Relaxed structures from a DFT study of one Fe atom on free-standing pristine monolayer 1H-WS2

They can include metastable forms and reference structures, such as a clean host or a free molecule. Learned potentials proposed many of the starting structures, and made any amorphous part.

A slab (FeS54W27, net moment 2 μB), relaxed in r2SCAN+rVV10:
82
Lattice="14.2655 8.2362 0 -14.2655 8.2362 0 0 0 17" pbc="T T F"
S -1.585 0.914 6.127
S 1.583 0.915 6.127
S -6.344 3.662 6.123
S -3.175 3.661 6.123
S -0.001 3.656 6.126
S 3.173 3.661 6.122
S 6.342 3.662 6.123
S -11.1 6.407 6.127
S -7.93 6.407 6.125
S -4.758 6.406 6.122
S -1.586 6.401 6.125
S 1.584 6.402 6.125
S 4.755 6.407 6.122
S 7.927 6.408 6.125
S 11.096 6.406 6.125
S -3.172 9.149 6.122
S -0.002 9.148 6.123
S -9.509 9.155 6.122
S -6.34 9.152 6.122
S 3.169 9.15 6.122
S 6.337 9.152 6.121
S 9.507 9.154 6.122
S -4.753 11.898 6.125
S -1.585 11.893 6.123
S 1.582 11.893 6.123
S 4.75 11.899 6.125
S -0.001 14.642 6.127
W -3.178 1.834 7.681
W -0.001 1.834 7.692
W 3.176 1.834 7.681
W -7.928 4.577 7.687
W -4.759 4.578 7.687
W -1.589 4.571 7.69
W 1.586 4.572 7.689
W 4.757 4.579 7.686
W 7.926 4.576 7.687
W -12.679 7.32 7.692
W -9.513 7.325 7.689
W -6.341 7.322 7.686
W -3.172 7.319 7.686
W -0.001 7.318 7.687
W 3.17 7.321 7.686
W 6.339 7.323 7.686
W 9.511 7.324 7.689
W 12.675 7.318 7.69
W -7.922 10.068 7.686
W -4.755 10.065 7.686
W -1.588 10.062 7.686
W 1.585 10.062 7.686
W 4.753 10.066 7.686
W 7.92 10.067 7.686
W -3.167 12.811 7.689
W -0.001 12.804 7.682
W 3.164 12.811 7.69
S -7.927 6.408 9.25
S 4.753 11.896 9.25
S 1.575 0.909 9.276
S -6.344 3.662 9.25
S -3.177 3.661 9.253
S -0.001 3.663 9.261
S 3.175 3.662 9.252
S 6.341 3.662 9.25
S -11.094 6.405 9.261
S -4.757 6.407 9.251
S -1.587 6.404 9.25
S 1.585 6.404 9.25
S 4.755 6.408 9.25
S 7.924 6.408 9.25
S 11.091 6.404 9.26
S -3.172 9.149 9.251
S -0.001 9.148 9.25
S 3.17 9.15 9.25
S 12.689 9.142 9.275
S -9.507 9.156 9.252
S -6.34 9.151 9.25
S 6.338 9.152 9.25
S 9.505 9.155 9.251
S -4.755 11.896 9.251
S -1.585 11.891 9.252
S 1.582 11.891 9.253
S -0.003 14.656 9.275
Fe 0.009 0.016 10.879

A slab (FeS54W27), relaxed in r2SCAN+rVV10:
82
Lattice="14.2655 8.2362 0 -14.2655 8.2362 0 0 0 17" pbc="T T F"
S -1.586 0.937 6.442
S -6.346 3.685 6.425
S -3.172 3.679 6.426
S -0.001 3.676 6.433
S 3.169 3.676 6.433
S 6.34 3.679 6.426
S -7.933 6.432 6.433
S -4.757 6.428 6.421
S -1.586 6.427 6.421
S 1.584 6.423 6.424
S 4.753 6.427 6.421
S 7.925 6.428 6.421
S 11.101 6.431 6.433
S -9.511 9.174 6.442
S -6.344 9.176 6.426
S -3.171 9.174 6.421
S 0.002 9.174 6.426
S 3.166 9.174 6.426
S 6.339 9.174 6.421
S 9.512 9.176 6.426
S -4.752 11.921 6.425
S -1.58 11.923 6.433
S 1.584 11.919 6.442
S 4.748 11.923 6.433
S 1.584 0.92 6.482
S -11.111 6.437 6.482
S 0.014 14.673 6.482
W -3.175 1.855 7.999
W -0.02 1.856 8.009
W 3.188 1.856 8.009
W -7.927 4.598 7.994
W -4.758 4.599 7.987
W -1.589 4.602 7.988
W 1.584 4.598 7.994
W 4.757 4.602 7.988
W 7.925 4.599 7.987
W -12.682 7.343 8.043
W -6.336 7.344 7.988
W -3.171 7.343 7.984
W -0.001 7.342 7.986
W 3.169 7.342 7.986
W 6.339 7.343 7.984
W 9.504 7.344 7.988
W -9.498 7.358 8.009
W 12.666 7.358 8.009
W -7.922 10.091 7.999
W -4.754 10.089 7.987
W -1.588 10.084 7.988
W 1.584 10.084 7.999
W 4.756 10.084 7.988
W 7.922 10.089 7.987
W -3.171 12.834 7.994
W 0.005 12.816 8.009
W 3.162 12.815 8.009
S -4.752 6.428 9.55
S -1.589 6.432 9.549
S 4.756 6.432 9.549
S 7.92 6.428 9.55
S -3.173 9.17 9.55
S 6.341 9.17 9.55
S -1.6 0.945 9.576
S -6.339 3.682 9.552
S -3.176 3.69 9.554
S -0.011 3.7 9.559
S 3.179 3.7 9.559
S 6.344 3.69 9.554
S -7.907 6.428 9.559
S 1.584 6.43 9.552
S 11.074 6.428 9.559
S -9.498 9.182 9.576
S -6.333 9.174 9.554
S -0.005 9.166 9.554
S 3.173 9.166 9.554
S 9.501 9.174 9.554
S -4.758 11.918 9.552
S -1.596 11.902 9.559
S 1.584 11.903 9.576
S 4.763 11.902 9.559
S 1.584 1.049 9.67
S -11 6.372 9.67
S -0.098 14.608 9.671
Fe -12.681 7.344 10.579

A slab (FeS54W27), relaxed in r2SCAN+rVV10:
82
Lattice="14.2655 8.2362 0 -14.2655 8.2362 0 0 0 17" pbc="T T F"
S -6.348 3.664 6.504
S -3.169 3.662 6.519
S 3.167 3.662 6.519
S 6.346 3.664 6.503
S -7.94 6.412 6.511
S -4.76 6.407 6.5
S -1.584 6.391 6.511
S 1.582 6.391 6.511
S 4.758 6.407 6.5
S 7.938 6.412 6.511
S -9.511 9.149 6.519
S -3.17 9.148 6.5
S -0.001 9.144 6.503
S 3.168 9.148 6.5
S 9.509 9.149 6.519
S -6.339 9.154 6.5
S 6.337 9.154 6.5
S -4.744 11.905 6.511
S -1.588 11.897 6.519
S 1.587 11.897 6.519
S 4.742 11.906 6.511
S -1.572 0.907 6.603
S 1.57 0.907 6.602
S -0.001 3.627 6.56
S -11.126 6.423 6.56
S 11.123 6.423 6.56
S -0.001 14.658 6.602
W -3.201 1.848 8.092
W 3.199 1.848 8.092
W -7.931 4.578 8.071
W -4.765 4.582 8.069
W -1.593 4.577 8.092
W 1.59 4.577 8.092
W 4.763 4.582 8.069
W 7.929 4.578 8.071
W -9.507 7.326 8.092
W -6.342 7.324 8.065
W -3.173 7.319 8.065
W -0.001 7.316 8.071
W 3.171 7.319 8.065
W 6.34 7.324 8.065
W 9.505 7.326 8.092
W -7.916 10.071 8.069
W -4.753 10.066 8.065
W -1.588 10.055 8.069
W 1.585 10.055 8.069
W 4.751 10.066 8.065
W 7.914 10.071 8.069
W -3.169 12.806 8.092
W -0.001 12.777 8.092
W 3.167 12.806 8.092
W -0.001 1.827 8.165
W -12.684 7.323 8.165
W 12.681 7.322 8.165
S -6.349 3.665 9.633
S -3.197 3.686 9.649
S 3.195 3.686 9.649
S 6.347 3.665 9.633
S -7.916 6.405 9.639
S -4.761 6.412 9.63
S -1.59 6.415 9.639
S 1.588 6.415 9.639
S 4.759 6.412 9.63
S 7.914 6.405 9.639
S -3.174 9.144 9.63
S -0.001 9.142 9.633
S 3.172 9.144 9.63
S -9.476 9.161 9.649
S -6.333 9.152 9.63
S 6.331 9.152 9.63
S 9.474 9.161 9.649
S -4.762 11.888 9.639
S -1.595 11.862 9.649
S 1.593 11.861 9.649
S 4.76 11.888 9.639
S -0.001 3.691 9.676
S -11.071 6.391 9.676
S 11.068 6.391 9.676
S -1.711 0.987 9.785
S 1.709 0.988 9.786
S -0.002 14.498 9.784
Fe -0.001 -0.001 10.5

A slab (FeS54W27), relaxed in r2SCAN+rVV10:
82
Lattice="14.2655 8.2362 0 -14.2655 8.2362 0 0 0 17" pbc="T T F"
Fe -0.001 0.001 6.501
S -1.711 0.987 7.216
S 1.709 0.988 7.215
S -0.002 14.499 7.215
S -0.001 3.69 7.324
S -11.071 6.391 7.323
S 11.069 6.391 7.324
S 1.593 11.862 7.35
S -6.349 3.665 7.367
S -3.197 3.686 7.35
S 3.195 3.686 7.35
S 6.347 3.666 7.367
S -7.916 6.405 7.36
S -4.761 6.412 7.37
S -1.59 6.415 7.36
S 1.588 6.415 7.36
S 4.759 6.412 7.37
S 7.914 6.405 7.36
S -3.174 9.144 7.369
S -0.001 9.142 7.366
S 3.172 9.144 7.369
S -9.476 9.161 7.35
S -6.333 9.152 7.37
S 6.331 9.152 7.37
S 9.474 9.161 7.35
S -4.762 11.888 7.36
S -1.595 11.862 7.35
S 4.76 11.888 7.36
W -0.001 1.827 8.835
W -12.685 7.323 8.834
W 12.682 7.323 8.835
W -3.201 1.848 8.908
W 3.2 1.848 8.908
W -7.931 4.578 8.928
W -4.765 4.582 8.93
W -1.592 4.577 8.908
W 1.59 4.577 8.908
W 4.763 4.583 8.93
W 7.929 4.578 8.928
W -9.507 7.326 8.907
W -6.342 7.324 8.934
W -3.173 7.319 8.934
W -0.001 7.316 8.928
W 3.171 7.319 8.934
W 6.34 7.324 8.934
W 9.505 7.326 8.908
W -7.916 10.071 8.93
W -4.753 10.066 8.934
W -1.588 10.055 8.93
W 1.585 10.055 8.93
W 4.751 10.066 8.934
W 7.914 10.071 8.93
W -3.169 12.806 8.908
W -0.001 12.777 8.907
W 3.167 12.806 8.907
S -1.572 0.907 10.397
S 1.57 0.907 10.397
S -0.001 3.627 10.44
S -11.126 6.423 10.439
S 11.124 6.423 10.44
S -0.001 14.658 10.397
S -6.348 3.664 10.496
S -3.169 3.662 10.481
S 3.167 3.662 10.481
S 6.346 3.664 10.496
S -7.94 6.412 10.488
S -4.76 6.407 10.499
S -1.584 6.391 10.488
S 1.582 6.391 10.488
S 4.758 6.407 10.499
S 7.938 6.412 10.488
S -9.511 9.149 10.48
S -3.17 9.148 10.499
S -0.001 9.144 10.496
S 3.168 9.148 10.499
S 9.509 9.149 10.481
S -6.339 9.154 10.499
S 6.336 9.154 10.499
S -4.744 11.906 10.488
S -1.588 11.898 10.48
S 1.586 11.898 10.48
S 4.742 11.906 10.488

A slab (FeS54W27, net moment 2 μB), relaxed in r2SCAN+rVV10:
82
Lattice="14.2655 8.2362 0 -14.2655 8.2362 0 0 0 17" pbc="T T F"
S -1.481 1.428 6.541
S -3.566 14.289 6.541
S 9.561 9.118 6.804
S -6.334 3.686 6.923
S -3.174 3.877 6.855
S 7.733 6.294 6.856
S 6.317 9.127 6.923
S 3.167 3.631 7.027
S 0.067 3.77 6.978
S -7.918 6.406 7.009
S 1.59 6.423 7.025
S 4.699 6.37 6.994
S -4.756 6.466 6.994
S -1.56 6.477 6.999
S -12.642 9.084 7.034
S -9.511 9.12 7.033
S -6.356 9.132 7.025
S 3.17 9.139 7.009
S -3.15 9.163 7.027
S 0.023 9.162 7.033
S -7.977 11.833 6.999
S -4.82 11.778 6.978
S -1.511 11.89 7.034
S 4.755 11.892 6.997
S 1.598 11.901 7.075
S 3.169 14.623 7.075
S -0.09 14.69 7.237
W 11.887 7.775 7.461
W -3.116 2.018 8.311
W 9.371 7.174 8.311
W 7.959 10.043 8.419
W 0.036 1.876 8.464
W -4.744 4.602 8.507
W -1.586 4.626 8.518
W 6.319 7.291 8.507
W 4.785 10.047 8.539
W -6.388 12.781 8.518
W -3.196 12.75 8.464
W 6.368 12.79 8.539
W 1.603 4.593 8.586
W 4.745 4.552 8.577
W -9.479 7.299 8.602
W -6.336 7.314 8.582
W -3.159 7.335 8.577
W 0.014 7.337 8.595
W 3.174 7.314 8.582
W -11.088 10.039 8.599
W -7.936 10.039 8.595
W -4.765 10.035 8.587
W 1.616 10.044 8.602
W -1.561 10.067 8.6
W 3.213 12.783 8.615
W 0.055 12.799 8.696
W 1.62 15.509 8.696
Fe -1.161 15.309 9.042
S 11.117 6.433 9.848
S 12.665 9.113 9.849
S 9.597 9.097 9.855
S 6.424 9.139 10.043
S 7.974 11.824 10.043
S 1.549 0.948 10.146
S -3.161 3.652 10.06
S -0.018 3.651 10.086
S -7.887 6.356 10.142
S -4.743 6.385 10.124
S -1.579 6.404 10.136
S 4.776 6.399 10.124
S 7.934 6.396 10.06
S 3.229 9.137 10.142
S -7.924 11.887 10.136
S -4.759 11.911 10.086
S -1.635 11.905 10.146
S 4.826 11.851 10.129
S 3.172 3.647 10.154
S -11.002 6.369 10.195
S 1.596 6.409 10.161
S -9.505 9.128 10.171
S -6.341 9.134 10.161
S -3.161 9.15 10.154
S 0.019 9.152 10.17
S 1.66 11.828 10.195
S 0.275 14.479 10.459

A slab (FeS54W27), relaxed in r2SCAN+rVV10:
82
Lattice="14.2655 8.2362 0 -14.2655 8.2362 0 0 0 17" pbc="T T F"
S 1.584 0.922 6.519
S -6.343 3.667 6.5
S -3.168 3.651 6.511
S -0.001 3.651 6.511
S 3.174 3.667 6.5
S 6.354 3.672 6.511
S -11.095 6.409 6.519
S -7.922 6.414 6.5
S -4.754 6.408 6.5
S -1.585 6.404 6.504
S 1.584 6.408 6.5
S 4.753 6.414 6.5
S 7.925 6.409 6.519
S -9.503 9.16 6.503
S -6.328 9.165 6.511
S -3.172 9.157 6.519
S 0.003 9.157 6.519
S 3.159 9.165 6.511
S 6.334 9.16 6.503
S 9.513 9.158 6.519
S 4.742 11.908 6.511
S 12.681 9.123 6.56
S -4.726 11.919 6.56
S -1.585 11.918 6.602
S 1.556 11.919 6.56
S -3.156 14.639 6.602
S -0.013 14.639 6.602
W -3.176 1.837 8.092
W 0.007 1.837 8.092
W 3.179 1.842 8.069
W -7.926 4.584 8.065
W -4.757 4.579 8.065
W -1.585 4.576 8.071
W 1.587 4.579 8.065
W 4.756 4.584 8.065
W 7.922 4.586 8.092
W -12.65 7.344 8.092
W -9.5 7.331 8.069
W -6.337 7.326 8.065
W -3.171 7.315 8.069
W 0.002 7.315 8.069
W 3.168 7.326 8.065
W 6.33 7.331 8.069
W 9.481 7.344 8.092
W -1.585 10.037 8.092
W -7.921 10.074 8.071
W -4.753 10.066 8.092
W 1.583 10.066 8.092
W 4.751 10.074 8.071
W 7.917 10.078 8.069
W 3.174 12.822 8.092
W 12.681 7.323 8.165
W -3.167 12.819 8.164
W -0.002 12.819 8.165
S 1.611 0.946 9.649
S -6.345 3.672 9.63
S -3.174 3.675 9.639
S 0.005 3.675 9.639
S 3.175 3.672 9.63
S 6.33 3.665 9.639
S -11.06 6.421 9.649
S -7.917 6.412 9.63
S -4.758 6.404 9.63
S -1.585 6.402 9.633
S 1.589 6.404 9.63
S 4.748 6.412 9.63
S 7.891 6.421 9.649
S -6.346 9.148 9.639
S -3.179 9.122 9.649
S 0.01 9.122 9.649
S 3.176 9.148 9.639
S -9.502 9.161 9.633
S 6.333 9.161 9.633
S 9.485 9.182 9.649
S 4.766 11.901 9.639
S -1.585 0.95 9.675
S -4.78 11.887 9.675
S 1.611 11.887 9.675
S 10.971 6.483 9.784
S -1.585 11.759 9.784
S 0.124 14.719 9.784
Fe -1.585 13.732 10.5

A slab (FeS54W27, net moment 2 μB), relaxed in r2SCAN+rVV10:
82
Lattice="14.2655 8.2362 0 -14.2655 8.2362 0 0 0 17" pbc="T T F"
S -3.179 3.97 6.839
S 1.51 0.88 6.948
S -1.628 1.242 6.871
S 3.153 3.62 6.939
S -6.302 3.653 6.94
S 0.008 3.757 6.942
S 7.837 6.29 6.863
S -7.937 6.385 6.932
S 1.62 6.412 6.927
S 4.762 6.357 6.933
S -4.787 6.499 6.928
S -1.553 6.519 6.924
S -9.558 9.107 6.935
S -6.381 9.145 6.93
S 0.059 9.143 6.929
S 3.258 9.096 6.929
S 6.423 9.116 6.941
S -3.17 9.164 6.93
S -7.963 11.835 6.931
S -4.784 11.829 6.917
S 1.727 11.771 6.893
S 4.823 11.851 6.933
S 0.065 14.441 6.94
S -3.17 14.518 6.938
S 9.659 9.106 7.013
S -1.53 11.813 6.954
S 3.163 14.591 6.952
W 0.001 1.929 8.5
W -3.128 2.341 8.5
W 4.742 4.528 8.5
W -7.89 4.558 8.5
W 1.601 4.603 8.5
W -4.766 4.697 8.5
W -1.585 4.736 8.5
W 9.31 7.091 8.5
W -9.523 7.283 8.5
W -6.378 7.342 8.5
W 3.21 7.286 8.5
W 6.35 7.264 8.5
W -3.171 7.373 8.5
W 0.051 7.351 8.5
W 11.601 8.138 8.5
W -11.143 10.018 8.5
W -7.972 10.026 8.5
W -4.782 10.037 8.5
W -1.55 10.018 8.5
W 1.68 10 8.5
W 4.832 10.02 8.5
W 7.999 10.051 8.5
W 0.204 12.623 8.5
W -6.377 12.738 8.5
W -3.212 12.686 8.5
W 3.23 12.73 8.5
Fe -1.405 14.579 8.5
W 1.543 15.488 8.5
S 9.659 9.106 9.986
S -1.53 11.813 10.046
S 3.163 14.591 10.048
S 1.51 0.88 10.052
S -1.627 1.242 10.129
S 3.153 3.62 10.061
S -6.302 3.653 10.06
S 0.008 3.757 10.058
S 7.837 6.29 10.137
S -7.937 6.385 10.068
S 1.62 6.412 10.073
S 4.762 6.357 10.067
S -4.787 6.499 10.071
S -1.553 6.519 10.076
S -9.558 9.107 10.065
S -6.381 9.145 10.07
S 0.059 9.143 10.071
S 3.258 9.096 10.071
S 6.423 9.116 10.059
S -3.17 9.165 10.069
S -7.963 11.835 10.069
S -4.784 11.829 10.083
S 1.727 11.771 10.107
S 4.823 11.851 10.066
S 0.065 14.441 10.06
S -3.17 14.518 10.062
S -3.179 3.97 10.161

A slab (FeS54W27), relaxed in r2SCAN+rVV10:
82
Lattice="14.2655 8.2362 0 -14.2655 8.2362 0 0 0 17" pbc="T T F"
S -3.169 3.636 6.433
S 0 3.638 6.434
S 3.171 3.641 6.427
S -7.926 6.39 6.42
S -4.754 6.389 6.42
S -1.584 6.385 6.425
S 1.585 6.389 6.421
S 4.757 6.39 6.421
S 7.932 6.393 6.434
S -12.68 9.135 6.443
S -9.512 9.138 6.426
S -6.339 9.137 6.42
S -3.166 9.137 6.426
S -0.003 9.137 6.427
S 3.171 9.136 6.421
S 6.343 9.138 6.427
S 9.511 9.135 6.443
S -7.92 11.884 6.425
S -4.748 11.886 6.433
S -1.585 11.881 6.442
S 1.58 11.884 6.434
S 4.751 11.883 6.425
S 7.925 11.877 6.426
S 3.163 14.629 6.433
S 12.682 9.118 6.483
S -3.156 14.636 6.483
S -0.015 14.633 6.483
W 0.02 1.82 8.01
W -4.757 4.563 7.988
W -1.584 4.559 7.994
W 1.589 4.564 7.989
W 4.757 4.561 7.987
W -12.669 7.32 8.01
W -9.505 7.306 7.988
W -6.34 7.305 7.983
W -3.17 7.303 7.986
W 0.001 7.303 7.987
W 3.171 7.305 7.984
W 6.336 7.306 7.989
W 9.496 7.319 8.01
W -4.756 10.046 7.988
W -1.585 10.046 7.999
W 1.588 10.046 7.989
W -11.091 10.053 7.999
W -7.923 10.051 7.986
W 4.754 10.051 7.987
W 7.922 10.053 7.999
W 11.078 10.052 8.01
W -6.339 12.797 7.994
W -3.162 12.779 8.01
W -0.004 12.777 8.01
W 3.17 12.796 7.994
W 6.339 12.797 7.986
W -1.585 15.541 8.045
S -7.921 6.39 9.549
S -4.757 6.393 9.549
S -6.341 9.132 9.549
S -3.18 3.66 9.558
S 0.011 3.662 9.56
S 3.175 3.651 9.555
S -1.585 6.392 9.552
S 1.588 6.394 9.55
S 4.752 6.39 9.55
S 7.906 6.39 9.56
S -12.667 9.143 9.577
S -9.501 9.135 9.554
S -3.174 9.128 9.554
S 0.004 9.128 9.554
S 3.173 9.132 9.55
S 6.333 9.136 9.555
S 9.497 9.142 9.577
S -7.926 11.88 9.552
S -4.763 11.864 9.558
S -1.584 11.866 9.577
S 1.596 11.863 9.56
S 4.758 11.88 9.552
S 7.922 11.888 9.554
S 3.189 14.627 9.558
S -1.583 1.01 9.671
S -3.267 14.572 9.671
S 0.096 14.569 9.672
Fe -1.584 15.541 10.58

A slab (FeS54W27), relaxed in r2SCAN+rVV10:
82
Lattice="14.2655 8.2362 0 -14.2655 8.2362 0 0 0 17" pbc="T T F"
Fe -1.586 13.73 6.501
S 10.971 6.483 7.214
S -1.585 11.759 7.217
S 0.124 14.718 7.215
S -1.585 0.949 7.324
S -4.781 11.887 7.324
S 1.611 11.887 7.324
S 1.611 0.945 7.35
S -6.345 3.672 7.37
S -3.175 3.675 7.36
S 0.004 3.675 7.36
S 3.175 3.672 7.37
S 6.33 3.665 7.36
S -11.061 6.421 7.351
S -7.917 6.412 7.37
S -4.758 6.404 7.369
S -1.585 6.402 7.367
S 1.588 6.404 7.369
S 4.747 6.412 7.37
S 7.891 6.421 7.351
S -6.346 9.148 7.361
S -3.179 9.122 7.35
S 0.009 9.122 7.35
S 3.176 9.148 7.361
S -9.502 9.161 7.367
S 6.332 9.161 7.367
S 9.484 9.182 7.351
S 4.765 11.901 7.36
W 12.68 7.322 8.835
W -3.168 12.819 8.836
W -0.002 12.819 8.836
W -3.177 1.836 8.908
W 0.006 1.836 8.908
W 3.179 1.842 8.93
W -7.926 4.584 8.934
W -4.757 4.579 8.934
W -1.585 4.575 8.928
W 1.587 4.579 8.934
W 4.756 4.583 8.934
W 7.921 4.585 8.908
W -12.651 7.344 8.908
W -9.5 7.331 8.93
W -6.337 7.326 8.934
W -3.172 7.315 8.93
W 0.001 7.315 8.93
W 3.167 7.325 8.934
W 6.33 7.331 8.93
W 9.48 7.344 8.908
W -1.585 10.037 8.908
W -7.921 10.074 8.928
W -4.753 10.066 8.908
W 1.583 10.066 8.908
W 4.751 10.074 8.929
W 7.916 10.078 8.93
W 3.174 12.822 8.908
S 12.68 9.123 10.439
S -4.726 11.919 10.44
S -1.585 11.918 10.398
S 1.557 11.919 10.44
S -3.156 14.64 10.398
S -0.014 14.64 10.398
S 1.583 0.922 10.481
S -6.344 3.667 10.499
S -3.168 3.651 10.488
S -0.002 3.651 10.488
S 3.174 3.667 10.499
S 6.354 3.671 10.488
S -11.095 6.409 10.481
S -7.923 6.414 10.499
S -4.754 6.407 10.499
S -1.585 6.403 10.495
S 1.584 6.407 10.499
S 4.753 6.414 10.499
S 7.925 6.409 10.481
S -9.504 9.16 10.496
S -6.328 9.165 10.488
S -3.173 9.157 10.481
S 0.002 9.157 10.481
S 3.158 9.165 10.488
S 6.334 9.16 10.496
S 9.512 9.159 10.481
S 4.742 11.908 10.488
